Relaxed structures from a DFT study of the aqueous equilibrium [Ti(C2H4NO2)(OH)3(H2O)] + C2H5NO2 ⇌ [Ti(C2H4NO2)2(OH)2] + 2 H2O; ligand, in any protonation state: glycinate

They can include metastable forms and fragments. Learned potentials proposed many of the starting structures.

A dissolved species (4 C, 10 H, 2 N, 6 O and 1 Ti atoms, singlet), relaxed in B3LYP-D4 in a continuum of water:
23
pbc="F F F"
Ti -0.094 0.877 0.304
N -2.204 0.809 0.988
C -2.282 0.724 2.454
C -1.022 0.052 2.986
O -0.043 -0.001 2.136
O -0.958 -0.373 4.141
H -2.732 1.61 0.635
H -2.625 -0.021 0.561
H -3.176 0.186 2.804
H -2.312 1.74 2.878
N 1.505 -0.531 -2.668
C 2.125 -1.52 -1.754
C 2.33 -0.977 -0.342
O 1.703 0.111 -0.043
O 3.062 -1.596 0.428
H 1.32 -0.956 -3.585
H 0.589 -0.159 -2.282
H 3.086 -1.848 -2.171
H 1.458 -2.392 -1.689
O -0.743 0.424 -1.435
O 0.134 2.505 0.444
H 2.125 0.274 -2.827
H -1.245 1.064 -1.962

A dissolved species (4 C, 10 H, 2 N, 6 O and 1 Ti atoms, singlet), relaxed in B3LYP-D4 in a continuum of water:
23
pbc="F F F"
Ti 0.601 0.596 0.784
N -0.094 -1.426 1.301
C 0.173 -2.429 0.256
C 1.124 -1.853 -0.784
O 1.608 -2.553 -1.672
O 1.348 -0.581 -0.656
H 0.412 -1.656 2.161
H -1.085 -1.412 1.554
H -0.763 -2.691 -0.259
H 0.598 -3.354 0.671
N -1.225 0.604 -0.619
C -0.919 1.437 -1.789
C 0.153 2.457 -1.434
O 0.821 2.188 -0.344
O 0.381 3.436 -2.139
H -1.54 -0.322 -0.917
H -1.998 1.012 -0.09
H -0.503 0.807 -2.59
H -1.801 1.954 -2.195
O -0.486 1.186 2.108
O 2.22 0.643 1.646
H -1.343 0.925 2.478
H 2.319 1.032 2.53

A dissolved species (4 C, 8 H, 2 N, 5 O and 1 Ti atoms, singlet), relaxed in B3LYP-D4 in a continuum of water:
20
pbc="F F F"
Ti -0.817 0.113 -0.247
N 0.713 1.391 0.709
C 0.622 2.773 0.19
C -0.016 2.761 -1.195
O -0.644 1.648 -1.475
O 0.039 3.726 -1.949
H 0.637 1.383 1.73
H 1.636 1.001 0.491
H 1.602 3.271 0.155
H -0.037 3.364 0.844
N 0.296 -1.516 0.75
C -0.183 -2.829 0.265
C -0.781 -2.674 -1.129
O -1.069 -1.437 -1.443
O -0.994 -3.634 -1.861
H 0.227 -1.461 1.77
H 1.291 -1.409 0.527
H 0.612 -3.588 0.259
H -0.99 -3.186 0.923
O -2.146 0.307 0.687

A dissolved species with 12 outer waters (4 C, 34 H, 2 N, 18 O and 1 Ti atoms, singlet), relaxed in B3LYP-D4 in a continuum of water:
59
pbc="F F F"
Ti -0.133 -0.902 0.343
N -0.895 -1.494 -1.604
C -1.819 -2.636 -1.564
C -2.291 -2.884 -0.138
O -3.198 -3.678 0.115
O -1.64 -2.213 0.761
H -1.394 -0.664 -1.962
H -0.118 -1.663 -2.26
H -1.307 -3.55 -1.902
H -2.691 -2.484 -2.216
N 1.091 -2.849 0.183
C 1.412 -3.339 1.53
C 1.35 -2.19 2.521
O 0.692 -1.148 2.116
O 1.871 -2.263 3.638
H 1.947 -2.595 -0.314
H 0.65 -3.588 -0.367
H 2.394 -3.829 1.59
H 0.652 -4.07 1.847
O 1.159 -0.012 -0.522
O -1.25 0.487 0.774
H 1.403 0.309 -1.436
H -0.97 1.41 0.529
O 3.204 1.933 3.168
H 3.336 2.752 3.669
H 2.722 1.328 3.786
O 1.771 1.032 -2.89
H 0.962 1.597 -2.94
H 2.486 1.626 -2.554
O 1.93 0.209 4.89
H 1.01 0.481 5.031
H 1.865 -0.682 4.466
O 2.132 2.299 0.669
H 1.837 1.403 0.391
H 2.5 2.188 1.58
O 3.629 2.617 -1.619
H 3.17 2.602 -0.743
H 3.642 3.55 -1.883
O -0.536 2.502 -2.702
H -0.73 3.243 -3.295
H -1.328 1.902 -2.745
O -2.579 0.747 -2.595
H -3.215 0.64 -3.318
H -3.117 0.9 -1.772
O -3.762 1.086 -0.185
H -2.961 0.71 0.248
H -3.679 2.048 0.011
O 1.428 -1.683 -3.467
H 1.204 -1.812 -4.401
H 1.622 -0.724 -3.384
O -0.479 2.992 0.018
H -0.439 2.888 -0.963
H 0.454 2.937 0.328
O -1.867 -2.855 3.467
H -1.826 -2.644 2.508
H -2.678 -3.375 3.565
O -3.128 3.762 0.363
H -2.159 3.599 0.369
H -3.342 4.047 1.265

A dissolved species with 12 outer waters (4 C, 34 H, 2 N, 18 O and 1 Ti atoms, singlet), relaxed in B3LYP-D4 in a continuum of water:
59
pbc="F F F"
Ti 0.144 0.391 0.518
N -1.103 -0.258 -1.147
C -2.378 -0.839 -0.701
C -2.256 -1.31 0.74
O -3.116 -2.037 1.256
O -1.225 -0.864 1.369
H -1.264 0.548 -1.77
H -0.581 -0.941 -1.701
H -2.705 -1.666 -1.344
H -3.162 -0.066 -0.72
N 1.274 -1.565 0.256
C 1.842 -1.983 1.544
C 1.961 -0.78 2.462
O 1.251 0.251 2.09
O 2.643 -0.776 3.484
H 2.024 -1.386 -0.415
H 0.689 -2.306 -0.154
H 2.82 -2.475 1.448
H 1.159 -2.691 2.039
O 1.294 1.156 -0.687
O -0.857 1.88 0.991
H 2.273 1.189 -0.437
H -0.72 2.68 0.434
O -0.181 2.655 3.641
H -0.423 2.406 2.721
H -0.406 3.594 3.713
O 0.836 -2.143 -3.598
H 0.988 -1.171 -3.509
H 1.704 -2.513 -3.816
O 3.798 1.198 0.098
H 3.843 1.832 0.863
H 4.433 1.534 -0.553
O 2.447 1.976 4.337
H 1.52 2.214 4.104
H 2.506 1.015 4.153
O -0.208 -3.519 -1.401
H 0.136 -3.056 -2.197
H -1.132 -3.771 -1.627
O -1.257 2.049 -3.133
H -0.95 2.725 -2.496
H -0.429 1.6 -3.405
O -0.061 3.59 -1.06
H 0.373 4.456 -1.051
H 0.659 2.924 -1.035
O -4.747 -3.498 -0.366
H -5.392 -2.913 -0.792
H -4.219 -2.908 0.229
O 3.879 2.915 2.2
H 3.356 2.599 2.983
H 3.474 3.762 1.957
O -2.79 -4.346 -2.105
H -3.522 -4.03 -1.518
H -3 -3.985 -2.979
O 1.163 0.589 -3.353
H 1.309 0.809 -2.399
H 1.927 0.951 -3.826
O -3.501 1.707 1.833
H -2.563 1.741 1.54
H -3.579 0.857 2.291
